Relaxed crystal structures

MgTi3O6 (R3), relaxed in r2SCAN:
{"group": "R3", "cell": {"a": 5.086, "c": 13.777}, "sites": [["Mg", "3a", 0, 0, 0.357], ["Ti", "3a", 0, 0, 0.1503], ["Ti", "3a", 0, 0, 0.6505], ["Ti", "3a", 0, 0, 0.8522], ["O", "9b", 0.3066, -0.0054, 0.2497], ["O", "9b", 0.6886, 0.9839, 0.7514]]}

MgTi3O6 (R3), no spin, relaxed in r2SCAN:
{"group": "R3", "cell": {"a": 5.081, "c": 13.725}, "sites": [["Mg", "3a", 0, 0, 0.357], ["Ti", "3a", 0, 0, 0.1508], ["Ti", "3a", 0, 0, 0.653], ["Ti", "3a", 0, 0, 0.8497], ["O", "9b", 0.3081, -0.0048, 0.2508], ["O", "9b", 0.6841, 0.9831, 0.7518]]}

Mg21Ti6O26 (Fm-3m), relaxed in r2SCAN:
{"group": "Fm-3m", "cell": {"a": 12.651}, "sites": [["Ti", "24e", 0.1494, 0, 0], ["Mg", "32f", 0.1674, 0.1674, 0.1674], ["Mg", "48i", 0.5, 0.1651, 0.1651], ["Mg", "4b", 0.5, 0.5, 0.5], ["O", "48h", 0, 0.1686, 0.1686], ["O", "24e", 0.335, 0, 0], ["O", "32f", 0.3331, 0.3331, 0.3331]]}

Mg11Ti3O14 (R3), relaxed in r2SCAN:
{"group": "R3", "cell": {"a": 7.853, "c": 14.873}, "sites": [["Ti", "9b", 0.2036, 0.0405, 0.0833], ["Mg", "3a", 0, 0, 0.2557], ["Mg", "3a", 0, 0, 0.7513], ["Mg", "9b", 0.5185, 0.9068, 0.0841], ["Mg", "9b", 0.29, 0.8595, 0.2516], ["Mg", "9b", 0.7149, 0.1417, 0.2479], ["O", "3a", 0, 0, 0.9836], ["O", "3a", 0, 0, 0.5008], ["O", "9b", 0.2821, 0.8546, 0.0008], ["O", "9b", 0.713, 0.1415, 0.0006], ["O", "9b", 0.7574, 0.95, 0.1732], ["O", "9b", 0.4742, 0.093, 0.1666]]}

Mg20Ti7O26 (R3m), relaxed in r2SCAN:
{"group": "R3m", "cell": {"a": 8.984, "c": 21.791}, "sites": [["Ti", "3a", 0, 0, 0.155], ["Ti", "9b", 0.0999, 0.9001, 0.0516], ["Ti", "9b", 0.901, 0.099, 0.95], ["Mg", "9b", 0.776, 0.224, 0.0541], ["Mg", "9b", 0.2239, 0.7761, 0.9422], ["Mg", "9b", 0.4437, 0.5563, 0.0549], ["Mg", "9b", 0.5564, 0.4436, 0.9421], ["Mg", "18c", 0.3358, 0.3379, 0.1656], ["Mg", "3a", 0, 0, 0.4986], ["Mg", "3a", 0, 0, 0.8315], ["O", "18c", 0.337, 0.3378, -0.0015], ["O", "3a", 0, 0, 0.3313], ["O", "3a", 0, 0, 0.6653], ["O", "9b", 0.8793, 0.1207, 0.1108], ["O", "9b", 0.1122, 0.8878, 0.8876], ["O", "9b", 0.2233, 0.7767, 0.1101], ["O", "9b", 0.7769, 0.2231, 0.8873], ["O", "9b", 0.5559, 0.4441, 0.11], ["O", "9b", 0.4448, 0.5552, 0.8865]]}

Mg13Ti3O14 (Pm-3m), relaxed in r2SCAN:
{"group": "Pm-3m", "cell": {"a": 8.443}, "sites": [["Ti", "6e", 0.2271, 0, 0], ["Mg", "8g", 0.2519, 0.2519, 0.2519], ["Mg", "12h", 0.2482, 0.5, 0], ["Mg", "6f", 0.25, 0.5, 0.5], ["O", "12i", 0, 0.2524, 0.2524], ["O", "12j", 0.5, 0.2512, 0.2512], ["O", "3c", 0, 0.5, 0.5], ["O", "1b", 0.5, 0.5, 0.5]]}

Mg26Ti6O31 (Pm-3m), no spin, relaxed in r2SCAN:
{"group": "Pm-3m", "cell": {"a": 8.43}, "sites": [["Ti", "6e", 0.224, 0, 0], ["Mg", "8g", 0.2518, 0.2518, 0.2518], ["Mg", "12h", 0.2469, 0.5, 0], ["Mg", "6f", 0.2488, 0.5, 0.5], ["O", "12i", 0, 0.2528, 0.2528], ["O", "12j", 0.5, 0.2502, 0.2502], ["O", "3c", 0, 0.5, 0.5], ["O", "3d", 0.5, 0, 0], ["O", "1b", 0.5, 0.5, 0.5]]}

Mg22Ti6O27 (P2/m), relaxed in r2SCAN:
{"group": "P2/m", "cell": {"a": 6.665, "b": 8.433, "c": 9.433, "beta": 98.11}, "sites": [["Ti", "2m", 0.2574, 0, 0.9372], ["Ti", "2m", 0.1271, 0, 0.192], ["Ti", "2i", 0, 0.2236, 0], ["Mg", "2m", 0.4326, 0, 0.6429], ["Mg", "1c", 0, 0, 0.5], ["Mg", "4o", 0.5692, 0.2508, 0.8557], ["Mg", "4o", 0.144, 0.2516, 0.712], ["Mg", "4o", 0.7142, 0.2481, 0.571], ["Mg", "2n", 0.2816, 0.5, 0.9302], ["Mg", "2n", 0.8593, 0.5, 0.7885], ["Mg", "2n", 0.4302, 0.5, 0.6424], ["Mg", "1f", 0, 0.5, 0.5], ["O", "2m", 0.5711, 0, 0.8542], ["O", "2m", 0.1454, 0, 0.7115], ["O", "2m", 0.7131, 0, 0.5678], ["O", "4o", 0.2894, 0.2527, 0.9278], ["O", "4o", 0.8564, 0.2526, 0.7829], ["O", "4o", 0.429, 0.2505, 0.6433], ["O", "2k", 0, 0.2503, 0.5], ["O", "1b", 0, 0.5, 0], ["O", "2n", 0.5717, 0.5, 0.8571], ["O", "2n", 0.1435, 0.5, 0.7143], ["O", "2n", 0.7146, 0.5, 0.5711]]}

Mg22Ti6O27 (P-1), relaxed in r2SCAN:
{"group": "P-1", "cell": {"a": 5.128, "b": 8.431, "c": 13.689, "alpha": 81.25, "beta": 97.38, "gamma": 66.23}, "sites": [["Ti", "2i", 0.0046, 0.2217, -0.001], ["Ti", "2i", 0.3538, 0.937, 0.9369], ["Ti", "2i", 0.741, 0.0971, 0.8729], ["Mg", "2i", 0.3489, 0.4357, 0.9281], ["Mg", "2i", 0.7209, 0.607, 0.8577], ["Mg", "2i", 0.0778, 0.7857, 0.7831], ["Mg", "2i", 0.0712, 0.2896, 0.7817], ["Mg", "2i", 0.4323, 0.9661, 0.7134], ["Mg", "2i", 0.4287, 0.464, 0.7134], ["Mg", "2i", 0.7853, 0.6445, 0.6423], ["Mg", "2i", 0.7845, 0.1436, 0.6426], ["Mg", "2i", 0.1436, 0.822, 0.5709], ["Mg", "2i", 0.1429, 0.3217, 0.5706], ["Mg", "1h", 0.5, 0.5, 0.5], ["Mg", "1f", 0.5, 0, 0.5], ["O", "1c", 0, 0.5, 0], ["O", "2i", 0.3403, 0.2001, 0.9197], ["O", "2i", 0.3625, 0.6781, 0.9274], ["O", "2i", 0.7244, 0.854, 0.8526], ["O", "2i", 0.7119, 0.3616, 0.8552], ["O", "2i", 0.0766, 0.0355, 0.7842], ["O", "2i", 0.0713, 0.5391, 0.7838], ["O", "2i", 0.4309, 0.715, 0.7137], ["O", "2i", 0.4285, 0.2158, 0.7125], ["O", "2i", 0.7871, 0.8941, 0.6418], ["O", "2i", 0.7857, 0.3935, 0.6422], ["O", "2i", 0.1429, 0.5719, 0.571], ["O", "2i", 0.1432, 0.0718, 0.5713], ["O", "2i", 0.5001, 0.7499, 0.5002]]}

Mg18Ti6O23 (Pmmm), relaxed in r2SCAN:
{"group": "Pmmm", "cell": {"a": 5.964, "b": 8.952, "c": 8.438}, "sites": [["Ti", "4y", 0.2252, 0.1502, 0], ["Ti", "2q", 0, 0, 0.223], ["Mg", "2k", 0.2536, 0.5, 0], ["Mg", "2s", 0.5, 0, 0.2539], ["Mg", "4u", 0, 0.336, 0.2518], ["Mg", "4v", 0.5, 0.3342, 0.2466], ["Mg", "4z", 0.2467, 0.1654, 0.5], ["Mg", "2l", 0.2528, 0.5, 0.5], ["O", "1b", 0.5, 0, 0], ["O", "2m", 0, 0.3373, 0], ["O", "2o", 0.5, 0.3374, 0], ["O", "8A", 0.2529, 0.1687, 0.2526], ["O", "4x", 0.2489, 0.5, 0.2507], ["O", "1c", 0, 0, 0.5], ["O", "1d", 0.5, 0, 0.5], ["O", "2n", 0, 0.3335, 0.5], ["O", "2p", 0.5, 0.3331, 0.5]]}

Mg22Ti6O27 (Cmmm), relaxed in r2SCAN:
{"group": "Cmmm", "cell": {"a": 8.394, "b": 5.936, "c": 20.954}, "sites": [["Ti", "4g", 0.2342, 0, 0], ["Ti", "8n", 0, 0.2273, 0.0648], ["Mg", "8o", 0.2542, 0, 0.1459], ["Mg", "8n", 0, 0.2507, 0.2156], ["Mg", "8o", 0.2499, 0, 0.2872], ["Mg", "8n", 0, 0.25, 0.3579], ["Mg", "8o", 0.25, 0, 0.429], ["Mg", "4j", 0, 0.25, 0.5], ["O", "2b", 0.5, 0, 0], ["O", "8m", 0.25, 0.25, 0.0767], ["O", "4k", 0, 0, 0.1452], ["O", "4l", 0, 0.5, 0.1454], ["O", "8m", 0.25, 0.25, 0.2162], ["O", "4k", 0, 0, 0.2868], ["O", "4l", 0, 0.5, 0.2871], ["O", "8m", 0.25, 0.25, 0.3581], ["O", "4k", 0, 0, 0.429], ["O", "4l", 0, 0.5, 0.429], ["O", "4f", 0.25, 0.25, 0.5]]}

Mg22Ti6O27 (R-3m), relaxed in r2SCAN:
{"group": "R-3m", "cell": {"a": 2.969, "c": 206.078}, "sites": [["O", "3a", 0, 0, 0], ["Mg", "6c", 0, 0, 0.6726], ["O", "6c", 0, 0, 0.3451], ["Mg", "6c", 0, 0, 0.0177], ["O", "6c", 0, 0, 0.6902], ["Mg", "6c", 0, 0, 0.3628], ["O", "6c", 0, 0, 0.0354], ["Mg", "6c", 0, 0, 0.7079], ["O", "6c", 0, 0, 0.3805], ["Mg", "6c", 0, 0, 0.053], ["O", "6c", 0, 0, 0.7256], ["Mg", "6c", 0, 0, 0.3981], ["O", "6c", 0, 0, 0.0707], ["Mg", "6c", 0, 0, 0.7433], ["O", "6c", 0, 0, 0.4158], ["Mg", "6c", 0, 0, 0.0884], ["O", "6c", 0, 0, 0.7609], ["Mg", "6c", 0, 0, 0.4335], ["O", "6c", 0, 0, 0.1061], ["Mg", "6c", 0, 0, 0.7786], ["O", "6c", 0, 0, 0.4512], ["Mg", "6c", 0, 0, 0.1237], ["O", "6c", 0, 0, 0.7962], ["Ti", "6c", 0, 0, 0.4696], ["O", "6c", 0, 0, 0.1426], ["Ti", "6c", 0, 0, 0.8155], ["O", "6c", 0, 0, 0.4883], ["Ti", "6c", 0, 0, 0.1612]]}
